Relaxed structures from a DFT study of the aqueous cleavage of the W-O bond of WO2(OH)-OWO2OH (a cluster model of WO3) by Cl⁻; 3 further explicit waters

They can include metastable forms and fragments. Learned potentials proposed many of the starting structures.

The reactants' complex (1 Cl, 8 H, 10 O and 2 W atoms, charge -1, singlet), relaxed in B3LYP-D4 in a continuum of water:
21
pbc="F F F"
O 1.237 2.149 -0.951
W 2.101 0.658 -1.369
O 1.092 -0.288 -2.458
O 3.59 1.073 -2.189
O 2.49 -0.361 0.217
W 1.65 -1.188 1.678
O 0.822 0.015 2.622
O 2.856 -1.929 2.675
O 0.46 -2.505 1.136
Cl -2.396 -2.019 0.419
O -1.71 0.803 1.661
O -1.328 1.927 -0.593
O -1.636 -0.155 -2.027
H -0.331 2.092 -0.697
H -0.512 -2.328 0.905
H -1.47 1.536 0.358
H -0.684 -0.314 -2.237
H -0.831 0.62 2.058
H -1.866 -0.824 -1.341
H -2.017 -0.083 1.354
H -1.519 1.123 -1.223

The products' complex (1 Cl, 8 H, 10 O and 2 W atoms, charge -1, singlet), relaxed in B3LYP-D4 in a continuum of water:
21
pbc="F F F"
O -2.42 -2.112 2.671
W -1.534 -1.29 1.4
O 0.19 -1.73 1.494
O -1.688 0.457 1.633
O -2.275 -1.813 -0.263
W 0.732 -0.331 -2.142
O 1.812 -0.599 -3.459
O -0.753 -1.187 -2.46
O 1.523 -1.507 -0.883
Cl -0.161 1.754 -3.018
O 1.14 1.052 -0.597
O -0.687 2.605 0.348
O 2.066 0.242 1.697
H -1.787 -1.572 -1.092
H 1.061 -1.653 -0.015
H -1.139 1.871 0.841
H 1.861 0.903 2.376
H 0.439 1.744 -0.334
H -1.338 2.924 -0.296
H 1.55 0.725 0.272
H 1.408 -0.483 1.828

An intermediate (1 Cl, 8 H, 10 O and 2 W atoms, charge -1, singlet), relaxed in B3LYP-D4 in a continuum of water:
21
pbc="F F F"
O -0.391 -3.022 -0.682
W 1.053 -2.005 -0.803
O 2.162 -2.73 -1.958
O 1.842 -1.935 0.782
O 0.579 -0.269 -1.369
W -0.454 1.35 -1.387
O 0.278 2.107 -2.766
O -1.966 0.765 -1.988
O -1.093 0.636 0.668
Cl -1.306 3.431 -0.497
O 1.366 1.996 -0.117
O 1.256 0.403 2.015
O -2.422 -1.661 0.574
H 1.555 -0.492 1.716
H -0.366 0.513 1.324
H -3.175 -1.589 -0.032
H -1.764 -2.229 0.105
H 1.47 1.493 0.737
H 1.556 0.524 2.928
H 1.433 2.937 0.108
H -1.612 -0.222 0.641

An intermediate (1 Cl, 8 H, 10 O and 2 W atoms, charge -1, singlet), relaxed in B3LYP-D4 in a continuum of water:
21
pbc="F F F"
O -1.446 1.002 3.157
W -0.118 0.458 2.152
O 0.508 -1.055 2.818
O 1.163 1.677 2.138
O -0.676 0.216 0.326
W 0.457 0.549 -1.713
O 1.33 1.093 -3.106
O -0.512 -0.764 -2.31
O 1.833 -0.35 -0.785
Cl -1.318 2.216 -1.894
O 1.358 2.287 -0.506
O 1.443 -2.533 0.657
O -2.635 -1.27 -0.472
H -1.517 -0.321 0.133
H 1.647 -1.181 -0.252
H 1.099 -2.134 1.49
H -3.465 -0.799 -0.646
H 1.388 2.144 0.476
H 0.708 -3.063 0.311
H 0.942 3.155 -0.636
H -2.187 -1.328 -1.339
